Relaxed surfaces of Bi3AsTe6 (R3m)

Miller indices refer to the conventional cell with roughly a = 4.4 Å, c = 63.4 Å. A slab's termination, or an adsorbate's site, needn't be the most stable one. Unless it was free, the lattice is the bulk crystal's, which may come from another functional.

A (11-20) slab (4 As, 12 Bi and 24 Te atoms), relaxed in r2SCAN+rVV10 with the first 20 atoms held:
40
Lattice="7.4545 0 0 2.4848 20.713 0 0 0 20.9158" pbc="T T F"
Bi 3.727 0.007 9.382
Te 6.212 1.782 9.382
Te 1.242 4.818 9.382
Bi 3.727 6.572 9.382
Te 6.212 8.656 9.382
Bi 8.697 10.734 9.382
Te 3.727 12.493 9.382
Te 6.212 15.424 9.382
As 8.697 16.883 9.382
Te 3.727 18.637 9.382
Bi 7.454 0.007 11.534
Te 2.485 1.782 11.534
Te 4.97 4.818 11.534
Bi 7.454 6.572 11.534
Te 2.485 8.656 11.534
Bi 4.97 10.734 11.534
Te 7.454 12.493 11.534
Te 2.485 15.424 11.534
As 4.97 16.883 11.534
Te 7.454 18.637 11.534
Te 2.576 1.583 7.236
Te 7.53 12.291 7.223
Te 4.91 4.986 7.25
Te 2.493 8.652 7.443
Bi 0.078 0.019 7.453
Bi 7.372 6.571 7.451
Bi 5.039 10.717 7.457
Te 2.495 15.436 7.537
Te 7.51 18.619 7.551
As 4.803 16.836 7.664
As 8.53 16.836 13.252
Te 6.222 15.436 13.379
Te 3.782 18.619 13.364
Bi 3.806 0.019 13.463
Bi 3.645 6.571 13.465
Te 6.22 8.652 13.473
Bi 1.312 10.717 13.458
Te 6.304 1.583 13.68
Te 1.183 4.986 13.666
Te 3.802 12.291 13.693

A (11-20) slab with H added as an adsorbate (4 As, 12 Bi, 1 H and 24 Te atoms, net moment 0.4 μB), relaxed in r2SCAN+rVV10 with the first 20 atoms held:
41
Lattice="7.4545 0 0 2.4848 20.713 0 0 0 20.9158" pbc="T T F"
Te 2.576 1.583 5.986
Te 4.91 4.986 6
Te 7.53 12.291 5.973
Bi 0.078 0.019 6.203
Bi 7.372 6.571 6.201
Te 2.493 8.652 6.193
Bi 5.039 10.717 6.207
Te 2.495 15.436 6.287
Te 7.51 18.619 6.301
As 4.803 16.836 6.414
Bi 3.727 0.007 8.132
Te 6.212 1.782 8.132
Te 1.242 4.818 8.132
Bi 3.727 6.572 8.132
Te 6.212 8.656 8.132
Bi 8.697 10.734 8.132
Te 3.727 12.493 8.132
Te 6.212 15.424 8.132
As 8.697 16.883 8.132
Te 3.727 18.637 8.132
Te 2.507 1.862 10.453
Bi 7.456 0.105 10.637
Te 4.822 4.783 10.612
Te 2.504 8.61 10.592
Te 2.574 15.303 10.58
Te 7.327 18.856 10.556
Bi 7.292 6.495 10.675
Bi 5.13 10.749 10.703
Te 7.647 12.42 10.666
As 4.838 17.024 10.865
Bi 3.787 0.11 12.401
Te 6.143 15.274 12.41
Bi 3.506 6.536 12.502
Bi 1.467 10.615 12.536
Te 6.216 8.62 12.565
As 8.569 16.285 12.565
Te 3.744 18.711 12.593
Te 6.338 1.711 12.713
Te 1.071 4.904 12.733
Te 3.918 12.254 12.834
H 8.931 15.096 13.475

A (11-20) slab with H added as an adsorbate (4 As, 12 Bi, 1 H and 24 Te atoms, net moment 0.3 μB), relaxed in r2SCAN+rVV10 with the first 20 atoms held:
41
Lattice="7.4545 0 0 2.4848 20.713 0 0 0 20.9158" pbc="T T F"
Te 2.576 1.583 5.986
Te 4.91 4.986 6
Te 7.53 12.291 5.973
Bi 0.078 0.019 6.203
Bi 7.372 6.571 6.201
Te 2.493 8.652 6.193
Bi 5.039 10.717 6.207
Te 2.495 15.436 6.287
Te 7.51 18.619 6.301
As 4.803 16.836 6.414
Bi 3.727 0.007 8.132
Te 6.212 1.782 8.132
Te 1.242 4.818 8.132
Bi 3.727 6.572 8.132
Te 6.212 8.656 8.132
Bi 8.697 10.734 8.132
Te 3.727 12.493 8.132
Te 6.212 15.424 8.132
As 8.697 16.883 8.132
Te 3.727 18.637 8.132
Bi 2.535 20.677 10.431
Te 7.374 18.665 10.471
Te 4.852 4.835 10.647
Te 2.516 8.635 10.604
Te 7.617 12.428 10.627
Te 2.549 1.69 10.699
Bi 7.33 6.544 10.677
Bi 5.109 10.748 10.676
Te 2.357 15.343 10.74
As 4.593 16.892 10.815
As 8.248 16.845 12.25
Te 6.04 15.394 12.45
Bi 3.541 6.588 12.543
Bi 1.452 10.665 12.534
Te 6.159 1.729 12.647
Te 6.233 8.647 12.552
Te 3.616 18.698 12.551
Bi 6.162 20.532 12.553
Te 1.114 4.967 12.748
Te 3.92 12.254 12.83
H 6.894 0.675 13.721

A (11-20) slab with H added as an adsorbate (4 As, 12 Bi, 1 H and 24 Te atoms), relaxed in r2SCAN+rVV10 with the first 20 atoms held:
41
Lattice="7.4545 0 0 2.4848 20.713 0 0 0 20.9158" pbc="T T F"
Te 2.576 1.583 5.986
Te 4.91 4.986 6
Te 7.53 12.291 5.973
Bi 0.078 0.019 6.203
Bi 7.372 6.571 6.201
Te 2.493 8.652 6.193
Bi 5.039 10.717 6.207
Te 2.495 15.436 6.287
Te 7.51 18.619 6.301
As 4.803 16.836 6.414
Bi 3.727 0.007 8.132
Te 6.212 1.782 8.132
Te 1.242 4.818 8.132
Bi 3.727 6.572 8.132
Te 6.212 8.656 8.132
Bi 8.697 10.734 8.132
Te 3.727 12.493 8.132
Te 6.212 15.424 8.132
As 8.697 16.883 8.132
Te 3.727 18.637 8.132
Te 4.99 4.732 10.461
Te 2.436 8.756 10.531
Te 7.505 12.481 10.505
Bi 0.091 0.136 10.643
Te 2.613 1.798 10.611
Te 7.331 18.723 10.556
Bi 7.415 6.565 10.723
Bi 5.01 10.7 10.679
Te 2.254 15.355 10.874
As 4.48 16.92 10.974
As 8.173 16.902 12.33
Bi 1.327 10.684 12.408
Bi 3.887 0.02 12.509
Te 5.977 15.378 12.509
Te 6.206 8.622 12.588
Te 1.099 4.779 12.716
Te 3.598 18.747 12.655
Te 6.364 1.654 12.756
Bi 3.723 6.018 12.755
Te 3.853 12.316 12.75
H 4.31 4.67 13.84

A (11-20) slab (4 As, 12 Bi and 24 Te atoms), relaxed in r2SCAN+rVV10 with the first 20 atoms held:
40
Lattice="7.4545 0 0 2.4848 20.713 0 0 0 20.9158" pbc="T T F"
Te 2.576 1.583 5.986
Te 4.91 4.986 6
Te 7.53 12.291 5.973
Bi 0.078 0.019 6.203
Bi 7.372 6.571 6.201
Te 2.493 8.652 6.193
Bi 5.039 10.717 6.207
Te 2.495 15.436 6.287
Te 7.51 18.619 6.301
As 4.803 16.836 6.414
Bi 3.727 0.007 8.132
Te 6.212 1.782 8.132
Te 1.242 4.818 8.132
Bi 3.727 6.572 8.132
Te 6.212 8.656 8.132
Bi 8.697 10.734 8.132
Te 3.727 12.493 8.132
Te 6.212 15.424 8.132
As 8.697 16.883 8.132
Te 3.727 18.637 8.132
Bi 0.085 0.114 10.644
Te 2.603 1.773 10.646
Te 2.488 8.63 10.598
Te 7.601 12.42 10.634
Te 7.34 18.719 10.558
Te 4.821 4.826 10.658
Bi 7.292 6.529 10.687
Bi 5.096 10.738 10.687
Te 2.308 15.388 10.822
As 4.529 16.952 10.929
As 8.207 16.896 12.318
Bi 3.899 -0.001 12.533
Bi 3.495 6.579 12.536
Bi 1.439 10.649 12.527
Te 6.014 15.398 12.471
Te 6.212 8.637 12.557
Te 3.619 18.74 12.625
Te 6.364 1.636 12.765
Te 1.068 4.953 12.758
Te 3.907 12.244 12.833

A (11-20) slab (4 As, 12 Bi and 24 Te atoms), relaxed in HSE06+D4 with the first 20 atoms held:
40
Lattice="7.4545 0 0 2.4848 20.713 0 0 0 20.9158" pbc="T T F"
Te 2.576 1.583 5.986
Te 4.91 4.986 6
Te 7.53 12.291 5.973
Bi 0.078 0.019 6.203
Bi 7.372 6.571 6.201
Te 2.493 8.652 6.193
Bi 5.039 10.717 6.207
Te 2.495 15.436 6.287
Te 7.51 18.619 6.301
As 4.803 16.836 6.414
Bi 3.727 0.007 8.132
Te 6.212 1.782 8.132
Te 1.242 4.818 8.132
Bi 3.727 6.572 8.132
Te 6.212 8.656 8.132
Bi 8.697 10.734 8.132
Te 3.727 12.493 8.132
Te 6.212 15.424 8.132
As 8.697 16.883 8.132
Te 3.727 18.637 8.132
Bi 0.106 0.089 10.548
Te 2.51 8.643 10.527
Te 7.35 18.698 10.464
Te 2.6 1.747 10.593
Te 4.843 4.872 10.625
Bi 7.299 6.56 10.607
Bi 5.125 10.734 10.61
Te 7.619 12.396 10.612
Te 2.328 15.418 10.754
As 4.556 16.945 10.782
As 8.238 16.928 12.228
Te 6.056 15.42 12.32
Bi 6.398 20.677 12.438
Bi 3.506 6.626 12.465
Te 6.232 8.649 12.466
Bi 1.475 10.63 12.463
Te 3.637 18.705 12.49
Te 6.353 1.601 12.633
Te 1.103 4.989 12.641
Te 3.91 12.253 12.703

A (11-20) slab with H added as an adsorbate (4 As, 12 Bi, 1 H and 24 Te atoms), relaxed in HSE06+D4 with the first 20 atoms held:
41
Lattice="7.4545 0 0 2.4848 20.713 0 0 0 20.9158" pbc="T T F"
Te 2.576 1.583 5.986
Te 4.91 4.986 6
Te 7.53 12.291 5.973
Bi 0.078 0.019 6.203
Bi 7.372 6.571 6.201
Te 2.493 8.652 6.193
Bi 5.039 10.717 6.207
Te 2.495 15.436 6.287
Te 7.51 18.619 6.301
As 4.803 16.836 6.414
Bi 3.727 0.007 8.132
Te 6.212 1.782 8.132
Te 1.242 4.818 8.132
Bi 3.727 6.572 8.132
Te 6.212 8.656 8.132
Bi 8.697 10.734 8.132
Te 3.727 12.493 8.132
Te 6.212 15.424 8.132
As 8.697 16.883 8.132
Te 3.727 18.637 8.132
Te 7.37 18.629 10.374
Bi 2.536 20.654 10.352
Te 2.517 8.631 10.542
Te 4.863 4.855 10.597
Bi 7.317 6.56 10.599
Bi 5.118 10.738 10.605
Te 7.612 12.403 10.594
Te 2.507 1.651 10.651
Te 2.371 15.367 10.655
As 4.607 16.892 10.665
As 8.261 16.869 12.142
Te 6.066 15.401 12.273
Te 3.626 18.656 12.417
Te 6.09 1.682 12.531
Bi 3.538 6.597 12.467
Te 6.23 8.642 12.46
Bi 1.462 10.636 12.454
Bi 6.147 20.497 12.473
Te 1.126 4.982 12.629
Te 3.906 12.241 12.715
H 6.83 0.655 13.62

A (11-20) slab with H added as an adsorbate (4 As, 12 Bi, 1 H and 24 Te atoms, net moment 1 μB), relaxed in HSE06+D4 with the first 20 atoms held:
41
Lattice="7.4545 0 0 2.4848 20.713 0 0 0 20.9158" pbc="T T F"
Te 2.576 1.583 5.986
Te 4.91 4.986 6
Te 7.53 12.291 5.973
Bi 0.078 0.019 6.203
Bi 7.372 6.571 6.201
Te 2.493 8.652 6.193
Bi 5.039 10.717 6.207
Te 2.495 15.436 6.287
Te 7.51 18.619 6.301
As 4.803 16.836 6.414
Bi 3.727 0.007 8.132
Te 6.212 1.782 8.132
Te 1.242 4.818 8.132
Bi 3.727 6.572 8.132
Te 6.212 8.656 8.132
Bi 8.697 10.734 8.132
Te 3.727 12.493 8.132
Te 6.212 15.424 8.132
As 8.697 16.883 8.132
Te 3.727 18.637 8.132
Te 7.371 18.633 10.375
Bi 2.509 20.684 10.359
Te 2.523 8.638 10.518
Te 2.493 1.677 10.609
Te 4.869 4.873 10.596
Bi 7.331 6.572 10.582
Bi 5.129 10.735 10.58
Te 7.617 12.402 10.583
Te 2.419 15.346 10.574
As 4.651 16.87 10.591
As 8.314 16.783 12.132
Te 6.12 15.384 12.27
Te 6.239 8.653 12.449
Bi 1.478 10.651 12.449
Te 3.659 18.619 12.374
Bi 6.115 20.457 12.388
Te 6.13 1.684 12.491
Bi 3.545 6.632 12.454
Te 1.138 4.995 12.614
Te 3.908 12.258 12.685
H 6.83 0.648 13.596
